Relaxed surfaces of Zr3TaN4 (R-3m)

Miller indices refer to the conventional cell with roughly a = 3.2 Å, c = 31.6 Å. A slab's termination, or an adsorbate's site, needn't be the most stable one. Unless it was free, the lattice is the bulk crystal's, which may come from another functional.

A (01-18) slab (20 N, 5 Ta and 15 Zr atoms), relaxed in r2SCAN:
40
Lattice="3.2096 0 0 0 12.8121 0 0 0 24.1908" pbc="T T F"
N 0 9.42 7.43
N 0 12.728 7.44
N 0 3.194 7.493
N 0 6.469 7.459
Zr 1.605 1.556 7.643
Zr 1.605 11.083 7.634
Zr 1.605 4.835 7.715
Ta 1.605 7.936 7.794
N 1.605 1.569 9.809
Zr 0 3.182 9.833
Ta 0 6.343 9.792
Zr 0 9.521 9.812
N 1.605 11.137 9.82
Zr 0 12.753 9.796
N 1.605 4.815 9.918
N 1.605 7.868 9.868
N 0 6.249 12.032
Zr 1.605 1.586 12.066
Ta 1.605 4.746 12.095
Zr 1.605 7.905 12.125
N 0 9.518 12.101
Zr 1.605 11.152 12.095
N 0 12.785 12.09
N 0 3.242 12.159
N 1.605 1.623 14.323
N 1.605 4.676 14.273
Ta 0 3.148 14.398
Zr 0 6.309 14.358
N 1.605 7.922 14.382
Zr 0 9.551 14.395
N 1.605 11.166 14.37
Zr 0 12.782 14.379
Ta 1.605 1.555 16.397
Zr 1.605 4.656 16.475
Zr 1.605 7.935 16.547
Zr 1.605 11.22 16.557
N 0 3.022 16.732
N 0 6.297 16.698
N 0 0.071 16.761
N 0 9.575 16.751

A (01-15) slab (40 N, 10 Ta and 30 Zr atoms), relaxed in r2SCAN:
80
Lattice="3.2096 0 0 0 22.8623 0 0 0 27.7054" pbc="T T F"
N 1.605 12.651 7.688
Ta 0 14.04 7.868
N 0 1.16 8.056
Zr 0 11.176 8.301
Zr 1.605 22.671 8.258
N 1.605 9.565 8.437
N 0 21.051 8.43
Zr 0 8.052 8.871
Zr 1.605 19.518 8.882
N 1.605 6.452 9.004
N 0 17.948 9.017
Zr 1.605 16.405 9.308
Zr 0 4.891 9.486
N 1.605 3.292 9.654
N 0 14.729 9.765
Ta 0 1.896 9.878
Ta 1.605 13.197 9.991
N 1.605 0.328 10.314
N 0 11.683 10.44
Zr 1.605 10.054 10.763
Zr 0 21.573 10.781
N 0 8.47 10.978
N 1.605 19.933 10.955
Zr 1.605 6.897 11.324
Zr 0 18.319 11.342
N 0 5.32 11.63
N 1.605 16.724 11.57
Zr 1.605 3.745 11.94
Zr 0 15.159 11.884
N 0 2.112 12.191
N 1.605 13.521 12.255
Ta 1.605 0.606 12.539
Ta 0 11.999 12.603
N 1.605 10.586 13.003
N 0 21.999 13.023
Zr 0 8.976 13.214
Zr 1.605 20.386 13.166
N 1.605 7.402 13.541
N 0 18.849 13.583
Zr 0 5.799 13.853
Zr 1.605 17.23 13.853
N 0 15.611 14.122
N 1.605 4.195 14.165
Zr 0 2.622 14.492
Zr 1.605 14.074 14.539
N 1.605 1.011 14.703
N 0 12.461 14.683
Ta 0 22.461 15.102
Ta 1.605 10.992 15.167
N 0 9.486 15.514
N 1.605 20.939 15.45
Zr 1.605 7.853 15.765
Zr 0 19.3 15.822
N 0 6.277 16.076
N 1.605 17.736 16.135
Zr 1.605 4.7 16.382
Zr 0 16.141 16.364
N 0 3.128 16.727
N 1.605 14.527 16.751
Zr 1.605 1.544 16.942
Zr 0 12.886 16.924
N 0 22.777 17.265
N 1.605 11.27 17.392
Ta 1.605 21.263 17.715
Ta 0 9.702 17.828
N 0 19.73 17.941
N 1.605 8.306 18.051
Zr 0 6.706 18.219
Zr 1.605 18.054 18.397
N 1.605 5.145 18.702
N 0 16.512 18.688
Zr 0 3.546 18.835
Zr 1.605 14.942 18.824
N 1.605 2.032 19.269
N 0 13.409 19.275
Zr 0 0.422 19.404
Zr 1.605 11.788 19.447
N 0 10.438 19.649
Ta 0 20.42 19.837
N 1.605 21.809 20.017

A (0 1 -1 11) slab (24 N, 6 Ta and 18 Zr atoms), relaxed in r2SCAN with the first 18 atoms held:
48
Lattice="3.2096 0 0 1.6048 14.5973 0 0 0 26.6546" pbc="T T F"
N 1.605 0.072 11.195
Zr 3.21 1.691 11.48
N 1.605 3.286 11.741
Zr 3.21 4.894 12.015
N 1.605 6.502 12.289
Zr 3.21 8.096 12.55
N 1.605 9.716 12.835
Ta 3.21 11.222 13.01
N 1.605 12.729 13.185
Zr 3.21 14.348 13.47
N 3.21 1.345 13.731
Zr 1.605 2.953 14.005
N 3.21 4.561 14.278
Zr 1.605 6.156 14.54
N 3.21 7.775 14.825
Ta 1.605 9.282 15
N 3.21 10.788 15.175
Zr 1.605 12.407 15.46
Zr 3.208 5.779 7.673
N 1.605 7.293 7.695
Zr 3.21 8.818 8.162
N 1.605 10.449 8.267
Zr 3.21 12 8.703
N 1.604 13.625 8.685
N 3.209 1.916 9.111
Ta 1.604 0.434 9.201
Zr 1.604 3.474 9.46
N 3.209 5.196 9.734
Zr 1.605 6.829 10.04
N 3.21 8.464 10.313
Zr 1.605 10.053 10.57
N 3.21 11.627 10.875
Ta 1.606 13.132 10.978
N 3.209 13.993 15.708
Zr 3.21 0.977 15.982
N 1.605 2.562 16.248
Zr 3.21 4.158 16.492
N 1.605 5.863 16.759
Ta 3.209 7.503 17.038
N 1.605 8.882 17.296
Zr 3.21 10.481 17.34
N 1.605 12.047 17.783
Zr 3.21 13.665 17.868
N 3.21 0.631 18.312
Zr 1.605 2.272 18.4
Ta 1.604 5.41 18.702
N 3.21 3.829 18.865
N 3.209 6.646 18.941
